Relaxed structures: amorphous Ba37Si34Ge29 oxide

A learned potential made each cell by melting and quenching, and DFT then relaxed it at 0 K.

A cell of the glass, with its volume free (Ba14Ge11O62Si13), relaxed in r2SCAN+rVV10:
100
Lattice="11.5454 0 0 0 11.5454 0 0 0 11.5454" pbc="T T T"
O 9.082 5.135 0.05
O 0.745 9.232 0.241
O 9.784 10.212 0.346
Ba 7.231 9.641 0.488
Ba 11.274 6.835 0.79
O 3.872 3.638 0.871
O 2.361 6.971 0.996
Si 3.966 7.022 1.1
O 7.338 7.102 1.143
Si 11.183 10.049 1.089
O 7.363 0.478 1.164
O 4.362 8.647 1.255
O 0.432 11.5 1.404
O 9.654 1.559 1.731
O 1.105 4.478 1.721
O 2.323 1.738 1.984
Ge 2.475 3.515 1.978
Ba 5.156 1.335 2.11
O 3.112 10.767 2.083
Si 8.464 0.71 2.333
O 4.598 6.186 2.274
Ge 1.705 0.192 2.585
O 10.932 9.3 2.555
Si 4.188 9.606 2.58
Ba 10.453 3.603 2.827
O 5.597 10.266 2.879
O 10.336 6.324 3.108
O 8.769 10.854 3.148
O 7.547 1.583 3.482
O 3.021 3.919 3.599
Ba 6.892 6.326 3.615
Ba 2.017 6.473 3.568
O 5.828 3.492 3.822
O 3.555 8.731 3.838
Ge 9.988 9.713 4.061
O 8.287 4.066 4.243
O 1.228 11.313 4.159
Si 7.254 2.872 4.477
O 4.346 0.981 4.673
Ge 4.425 4.132 4.668
Si 10.485 6.653 4.683
O 8.414 8.925 4.797
O 10.764 2.143 4.88
O 10.943 8.235 4.891
Ba 6.75 11.079 5.089
O 4.38 5.761 5.158
Ge 0.276 0.852 5.286
O 0.002 5.607 5.347
O 10.562 10.862 5.282
O 1.849 1.941 5.411
O 9.053 6.505 5.5
Ge 3.466 8.643 5.615
Si 3.394 1.648 5.767
O 7.127 2.351 5.99
O 4.023 3.18 6.117
O 2.193 7.635 6.143
O 3.212 10.283 6.158
O 5.032 8.266 6.295
Ge 8.392 7.994 6.375
Ba 9.568 3.779 6.568
Ba 2.073 4.995 6.825
O 0.544 0.429 7.022
O 7.054 6.901 6.951
Ba 0.304 9.381 7.093
O 7.63 9.577 7.143
O 3.561 0.989 7.316
Si 5.673 7.469 7.56
Si 3.763 10.928 7.562
O 9.618 7.958 7.674
O 5.427 10.865 7.657
O 9.939 1.696 8.04
Si 11.483 1.374 8.223
O 0.748 2.886 8.183
O 4.714 6.32 8.263
Si 6.649 9.966 8.383
Ba 6.204 1.973 8.483
O 9.729 5.501 8.839
O 5.928 8.53 8.801
O 3.03 10.211 8.782
Si 9.886 7.153 9.065
O 1.663 5.284 9.394
O 11.347 7.577 9.493
O 0.26 0.619 9.601
O 7.218 10.858 9.561
O 8.199 3.145 9.658
Ge 0.999 3.742 9.729
O 4.491 4.033 9.817
Ge 5.094 5.674 9.876
Ba 2.202 7.897 10.016
Ge 9.422 4.237 10.081
O 6.806 5.599 10.081
O 8.779 7.543 10.242
Ba 9.375 0.855 10.647
O 2.194 2.778 10.616
O 11.004 3.597 10.598
O 4.533 1.593 10.805
Ba 2.255 0.004 10.857
Si 3.797 2.996 10.904
O 4.455 6.751 11.059
Ge 7.865 6.389 11.254

A cell of the glass, with its volume free (Ba14Ge11O62Si13), relaxed in r2SCAN+rVV10:
100
Lattice="11.749 0 0 0 11.749 0 0 0 11.749" pbc="T T T"
O 7.624 3.348 0.218
Ge 0.322 0.56 0.313
Ba 4.693 4.904 0.286
O 1.646 1.805 0.647
Ge 9.205 4.005 0.566
O 1.131 8.454 0.573
O 9.364 5.71 0.661
O 4.641 7.738 0.746
Si 0.261 9.761 0.852
Ba 0.439 5.856 1.035
O 1.28 11.03 1.263
O 10.719 1.115 1.351
Ba 8.629 10.853 1.358
O 7.263 8.352 1.548
O 2.651 4.098 1.767
Si 5.874 7.545 1.782
Si 1.844 2.739 1.991
O 6.199 5.978 2.052
O 10.922 9.513 2.075
O 9.49 3.36 2.193
O 4.193 11.394 2.275
Si 10.667 2.262 2.547
O 0.324 3.124 2.486
Ba 2.979 9.273 2.612
O 11.192 7.072 3.03
Ba 8.649 6.296 3.122
O 2.525 1.835 3.182
O 5.163 8.042 3.244
O 5.384 2.087 3.348
Ge 4.121 0.938 3.398
Si 11.228 8.613 3.469
O 8.115 11.122 3.832
O 10.397 1.587 3.935
Ba 4.323 4.218 4.234
O 0.836 9.139 4.151
O 9.907 8.877 4.442
O 7.386 4.368 4.61
Si 5.736 7.977 4.744
O 7.256 8.488 4.766
Ge 8.458 9.79 4.818
O 3.674 0.341 5.05
Ba 7.949 1.802 5.042
Ba 0.771 0.901 5.283
O 5.77 6.451 5.332
O 1.712 5.442 5.36
O 4.597 8.749 5.598
Ge 7.119 5.435 5.897
O 2.874 3.25 6.241
O 8.531 6.458 6.29
Ba 1.653 7.78 6.319
O 6.031 11.364 6.254
Ge 4.71 0.838 6.41
O 5.526 2.337 6.382
Si 1.654 4.274 6.434
O 0.319 3.304 6.517
O 8.459 10.269 6.54
O 9.7 4.241 6.748
O 10.104 1.528 6.758
Si 10.62 2.944 7.201
Si 9.574 5.752 7.339
Si 7.025 10.596 7.271
O 6.524 4.769 7.4
Ge 4.694 8.671 7.396
O 1.039 11.36 7.441
O 10.914 6.622 7.554
O 3.358 9.77 7.71
O 6.349 9.189 7.766
O 3.754 0.745 7.919
O 1.79 4.975 7.97
O 4.159 7.209 8.056
Ba 4.289 3.63 8.335
Ge 2.512 11.219 8.324
O 7.36 11.531 8.546
O 0.882 8.288 8.676
O 10.722 3.102 8.816
O 8.856 5.604 8.811
Ba 10.608 10.692 8.914
Ge 7.36 4.684 8.964
Si 11.398 7.339 9.033
O 7.601 2.941 9.2
Si 1.513 5.105 9.576
O 10.194 8.106 9.706
O 0.181 6.016 9.9
O 2.309 11.054 10.03
O 1.17 3.594 10.135
O 6.369 5.427 10.123
Si 11.478 2.838 10.195
Ge 6.924 10.926 10.174
Ba 3.154 8.37 10.314
O 11.658 1.238 10.437
O 2.762 5.648 10.391
O 5.332 10.349 10.387
Ge 6.869 2.362 10.713
O 5.16 2.606 10.695
O 8.301 10.023 10.652
Ba 8.011 7.479 10.838
O 7.178 0.696 11.174
O 10.632 3.496 11.412
O 11.175 10.678 11.519
Ba 3.95 0.444 11.563

A cell of the glass, with its volume free (Ba14Ge11O62Si13), relaxed in r2SCAN+rVV10:
100
Lattice="11.7125 0 0 0 11.7125 0 0 0 11.7125" pbc="T T T"
O 3.22 1.829 0.125
Ba 1.224 6.341 0.052
O 10.836 3.094 0.152
O 6.621 10.567 0.444
Si 9.62 4.054 0.614
O 10.155 5.614 0.664
O 10.54 10.789 0.666
O 5.906 2.597 0.774
O 3.592 7.135 0.937
Ge 9.582 9.321 0.853
O 1.832 3.912 1.127
O 3.718 10.306 1.116
Si 2.077 10.615 1.241
O 10.56 8.023 1.417
O 6.915 4.934 1.572
O 1.672 9.093 1.714
Ge 3.472 8.598 1.759
Si 10.351 6.52 2.076
Ge 6.864 10.155 2.147
O 9.277 3.652 2.157
Ba 4.349 4.864 2.19
O 8.582 9.715 2.232
Ba 4.576 1.105 2.272
O 5.985 8.647 2.342
O 1.843 0.032 2.37
O 0.04 6.128 2.724
Ge 8.024 4.787 2.911
O 9.007 6.309 2.958
Ba 0.338 3.479 3.085
O 6.589 11.443 3.213
O 3.773 8.504 3.508
Si 5.359 8.031 3.751
O 5.454 6.46 3.861
Si 1.638 0.146 4.019
O 0.141 0.797 4.145
O 4.86 2.734 4.213
O 2.583 4.097 4.165
O 2.67 1.361 4.443
Ba 9.804 10.632 4.356
O 7.72 4.246 4.508
Ba 1.343 7.684 4.7
Si 3.371 2.865 4.802
O 1.828 10.504 4.802
O 10.572 8.424 5.031
O 6.03 8.704 5.046
Ba 6.977 1.473 5.37
O 9.649 1.319 5.616
Ge 11.379 1.465 5.824
O 0.177 3.12 5.773
O 7.933 10.606 6.089
Ba 6.276 5.961 6.28
Ge 6.351 9.948 6.294
O 3.33 2.957 6.44
Ge 10.227 7.478 6.447
O 5.159 11.172 6.41
Ba 9.562 4.121 6.545
O 11.449 6.214 6.482
O 8.715 6.746 6.874
O 0.265 0.413 7.046
O 2.735 7.128 6.954
O 5.818 2.883 7.347
Ba 2.704 11.214 7.252
Ba 1.384 4.642 7.564
O 6.392 8.772 7.659
Si 4.251 2.865 7.795
O 10.547 8.683 7.786
O 8.147 2.045 7.9
Ba 9.409 11.56 8.095
O 7.574 4.62 8.215
Si 7.099 3.108 8.447
Si 2.74 7.721 8.423
O 4.037 4.353 8.457
O 3.789 1.577 8.588
O 1.402 8.639 8.714
O 3.924 8.875 8.711
O 5.383 6.687 8.813
O 10.825 3.66 8.923
Si 5.453 8.303 8.874
Si 11.512 8.548 9.086
O 2.896 6.556 9.598
Ba 8.583 6.413 9.681
O 7.459 11.003 9.733
Ge 4.41 5.432 9.845
O 11.181 10.018 9.788
O 6.457 2.88 9.928
O 11.192 7.295 10.006
O 11.152 0.975 10.182
Ge 11.437 2.752 10.221
O 1.436 3.156 10.276
O 6.119 8.75 10.289
Ba 5.181 0.757 10.509
Si 7.211 9.866 10.782
O 5.921 5.341 10.859
Ge 11.547 11.204 10.988
O 3.514 4.485 11.103
O 8.425 4.008 11.244
O 8.54 8.943 11.205
Si 2.522 3.228 11.546
O 1.488 11.072 11.52
Ge 6.647 3.863 11.578

A cell of the glass, with its volume free (Ba14Ge11O62Si13), relaxed in r2SCAN+rVV10:
100
Lattice="11.6003 0 0 0 11.6003 0 0 0 11.6003" pbc="T T T"
Ba 4.864 0.944 0.092
O 1.382 1.226 0.62
Si 10.429 3.753 0.645
O 0.82 9.72 0.591
O 5.745 7.838 0.834
Ge 5.819 6.07 0.966
O 1.25 6.487 1.034
O 7.084 1.605 1.127
Ba 3.019 8.524 1.072
O 6.55 10.25 1.092
O 9.409 9.629 1.211
O 3.041 3.285 1.424
O 9.09 4.439 1.36
Ge 1.462 2.515 1.848
O 0.039 3.599 1.764
O 4.271 5.877 1.827
O 9.266 7.003 1.942
O 3.787 11.298 1.985
O 6.973 5.781 2.331
Si 8.58 5.574 2.371
Si 9.3 8.639 2.439
Ge 7.84 1.345 2.624
Ge 3.738 4.384 2.588
Ba 0.038 11.124 2.625
Si 6.734 10.032 2.7
O 9.522 1.088 2.808
O 7.749 8.817 3.121
O 5.181 3.735 3.327
O 1.476 1.768 3.363
Ba 0.126 6.477 3.374
O 5.283 9.639 3.403
Si 4.035 10.781 3.441
O 7.182 11.415 3.399
O 10.509 8.723 3.475
O 2.517 4.721 3.786
O 9.189 5.208 3.818
O 2.704 9.922 3.899
O 7.333 2.394 4.001
O 2.722 7.409 4.343
O 4.394 0.233 4.615
Si 6.116 3.297 4.565
Ba 5.891 7.336 4.965
O 11.464 0.143 5.216
Ge 2.748 5.803 5.239
Si 2.626 8.857 5.156
O 6.923 4.527 5.322
Ge 8.737 4.541 5.403
Ba 0.711 2.759 5.58
Ba 8.867 0.701 5.652
O 5.209 2.503 5.656
O 9.676 3.182 5.821
O 1.113 9.008 5.773
O 1.159 5.646 5.851
Si 4.689 0.991 5.987
O 4.268 5.593 5.974
O 3.805 8.971 6.211
Ge 11.526 10.321 6.183
O 9.136 5.987 6.307
O 9.99 9.639 6.503
O 5.813 0.204 6.903
O 3.332 1.122 6.886
O 6.92 7.196 7.248
O 7.467 2.344 7.644
Si 8.314 6.464 7.667
Ba 0.124 7.194 7.804
O 0.636 10.839 7.783
O 1.321 2.389 8.057
O 11.522 4.655 8.189
Ba 7.994 9.673 8.153
O 9.755 0.344 8.311
Ba 5.545 4.818 8.329
Ge 6.363 1.252 8.35
Ge 3.081 2.138 8.396
O 9.267 7.499 8.45
Ba 3.423 10.136 8.549
O 8.067 5.187 8.625
O 3.094 3.948 8.682
Ba 9.659 3.069 8.838
O 4.886 2.128 8.853
Si 11.082 11.25 8.867
Ge 1.318 4.132 9.069
O 6.775 0.182 9.633
O 1.716 8.796 9.655
O 10.639 9.909 9.746
O 2.714 1.072 9.885
O 1.545 5.699 10.035
O 0.107 0.578 10.051
O 1.059 3.109 10.544
O 7.295 8.911 10.493
Si 1.286 1.514 10.613
O 11.235 7.427 10.738
Ge 0.346 9.071 10.686
Ba 8.663 6.729 10.807
O 4.69 9.714 10.884
O 6.181 5.34 11.089
Si 0.548 6.123 11.25
O 10.893 5.041 11.319
Ba 8.872 0.066 11.369
O 9.967 2.495 11.418
Si 6.081 9.174 11.481

A cell of the glass, with its volume free (Ba14Ge11O62Si13), relaxed in r2SCAN+rVV10:
100
Lattice="11.8171 0 0 0 11.8171 0 0 0 11.8171" pbc="T T T"
Si 11.719 3.765 0.027
O 8.732 10.946 0.017
Ge 3.035 7.382 0.102
O 6.188 10.172 0.233
Si 7.745 9.783 0.385
O 4.341 8.515 0.501
O 3.718 11.078 0.605
O 0.011 10.275 0.735
O 6.386 3.707 0.918
Ba 1.525 0.511 1.181
O 8.851 6.773 1.33
O 2.853 6.29 1.424
O 11.76 4.496 1.45
O 8.041 9.246 1.917
O 3.127 2.822 1.995
O 8.155 1.936 2.194
Ba 0.322 6.945 2.17
Ge 6.626 2.639 2.372
Ba 9.516 4.057 2.606
Si 8.569 7.833 2.591
Ba 9.425 11.619 2.62
O 5.342 1.511 2.72
Ba 4.819 10.426 2.955
Si 3.765 1.884 3.109
O 7.23 7.241 3.309
O 3.053 0.477 3.429
O 9.882 7.964 3.459
O 11.806 0.425 3.64
Ba 3.756 5.415 3.72
O 6.616 3.816 3.77
O 7.214 11.197 4.099
O 1.614 6.751 4.33
O 9.892 2.371 4.486
O 3.834 2.799 4.493
O 0.92 2.983 4.717
O 5.178 8.281 4.654
Ge 11.454 1.694 4.792
Si 6.529 7.445 4.753
O 2.813 9.164 4.824
O 8.873 5.2 4.913
Ge 7.273 4.677 5.193
O 6.063 5.968 5.264
Si 1.968 7.858 5.433
Ge 2.441 2.814 5.586
Ba 1.632 11.235 5.644
Ge 6.487 11.324 5.629
O 7.631 8.149 5.735
O 4.849 10.675 5.667
Ba 10.183 7.185 6.038
O 2.84 4.457 6.23
Ge 4.223 8.991 6.194
O 6.318 1.149 6.275
O 0.682 8.363 6.274
O 11.409 1.072 6.46
O 3.22 7.412 6.473
O 2.493 1.606 6.785
O 7.301 4.156 6.911
O 7.507 10.545 6.901
Ba 9.071 2.089 6.965
Si 7.233 8.937 7.149
O 5.644 8.605 7.359
O 3.19 9.823 7.553
Si 5.635 1.436 7.742
O 4.763 2.852 7.659
Ge 3.551 4.268 7.826
O 5.008 5.236 8.171
O 10.95 6.149 8.251
O 8.143 8.416 8.328
O 5.02 0.126 8.377
Ge 6.274 3.905 8.378
O 6.883 2.155 8.534
Ba 1.471 7.518 8.736
Ba 0.884 1.843 8.871
Ge 3.646 10.924 8.863
O 2.362 4.087 9.005
O 9.542 3.753 9.275
Ba 9.502 10.54 9.437
O 2.307 11.743 9.492
O 9.953 1.266 9.564
Ge 10.357 5.303 9.598
Ba 5.933 7.256 9.709
O 11.75 9.418 9.878
O 6.71 4.474 10.038
O 4.469 9.83 10.04
Si 9.387 2.505 10.409
O 3.467 6.662 10.411
O 9.133 6.167 10.564
O 5.132 2.516 10.714
O 11.714 4.951 10.67
O 7.9 2.349 11.008
Si 6.501 3.164 11.139
O 8.053 8.429 11.267
Si 0.094 9.145 11.448
O 1.018 2.676 11.481
Ba 3.268 4.002 11.555
O 10.247 3.001 11.719
Si 9.232 7.337 11.651
O 1.439 8.171 11.689
Si 4.589 10.022 11.657
O 10.683 8.009 11.802

A cell of the glass, with its volume free (Ba14Ge11O62Si13), relaxed in r2SCAN+rVV10:
100
Lattice="11.6544 0 0 0 11.6544 0 0 0 11.6544" pbc="T T T"
O 3.987 3.947 0.03
O 1.595 6.825 0.012
Ba 1.019 9.448 0.218
Ba 8.688 9.721 0.175
Si 11.583 3.543 0.34
O 10.531 7.809 0.344
O 8.923 0.788 0.392
O 3.188 11.146 0.709
O 5.897 2.12 0.835
O 1.496 3.311 0.82
O 11.024 5.031 0.762
O 4.186 7.6 0.84
O 11.382 11.58 0.766
Si 10.217 0.915 1.301
O 10.772 2.463 1.275
Si 2.977 3.831 1.26
O 6.863 5.092 1.264
Ge 2.782 6.796 1.299
O 2.847 5.226 2.056
O 7.503 8.187 2.117
Ba 4.977 9.688 2.124
O 3.59 2.721 2.327
Ba 1.693 0.932 2.368
Ge 5.347 2.353 2.488
O 1.953 7.748 2.595
Si 6.738 5.152 2.845
O 10.051 0.614 2.916
O 9.74 9.602 2.955
Ba 10.247 6.299 3.199
O 5.522 0.894 3.413
O 6.11 3.638 3.352
O 5.607 6.191 3.467
Ge 8.114 8.982 3.479
O 10.995 3.917 3.645
O 7.189 10.478 3.623
O 8.058 5.263 3.733
O 0.334 10.653 3.668
O 3.042 10.693 3.697
Si 10.38 10.894 3.707
Si 2.114 7.353 4.175
O 1.248 6.024 4.472
O 3.656 7.383 4.636
Ge 6.552 0.097 4.691
Ge 1.745 10.231 4.66
O 8.634 8.065 4.881
O 0.704 1.646 4.97
Si 5.069 6.569 4.951
Ge 11.281 3.096 5.068
O 1.414 8.545 5.075
O 7.845 1.195 5.181
O 9.872 11.001 5.232
O 5.974 7.789 5.646
Ba 7.257 3.874 5.827
O 5.545 11.086 5.872
O 9.849 2.531 6.019
O 4.843 5.395 5.994
Si 0.642 5.788 6.016
O 10.862 6.483 6.143
Ge 9.361 0.775 6.207
O 0.491 4.145 6.268
Ge 7.633 7.681 6.322
O 1.646 10.886 6.305
Ge 0.987 0.898 6.58
O 1.729 6.338 7.035
O 7.974 6.196 7.075
O 11.036 0.541 7.213
O 8.159 9.093 7.273
O 2.099 1.749 7.541
O 5.567 2.76 7.535
Ba 11.204 8.739 7.482
O 8.439 0.147 7.572
Ba 3.499 8.108 7.612
Ba 3.204 4.21 7.74
Ba 4.439 0.472 7.752
Ba 9.95 4.785 8.216
Si 8.263 10.351 8.324
O 8.017 3.195 8.656
Si 6.477 2.85 8.864
O 5.369 8.372 9.171
O 9.57 10.073 9.242
O 6.884 10.52 9.164
O 1.434 8.32 9.414
O 2.93 6.081 9.488
Ba 11.149 0.736 9.786
O 0.061 6.143 9.803
O 6.144 1.582 9.88
O 5.743 3.934 9.938
Si 1.598 6.806 9.98
Si 5.705 9.706 9.993
O 4.376 10.705 9.979
O 1.8 11.311 10.096
O 11.226 3.228 10.472
O 9.024 5.748 10.506
O 3.581 1.531 10.614
Si 3.212 11.577 10.809
Ba 5.916 6.476 10.942
Ge 4.987 2.565 10.986
Ge 10.519 6.291 11.187
O 6.215 9.416 11.475
Ba 8.279 3.355 11.569
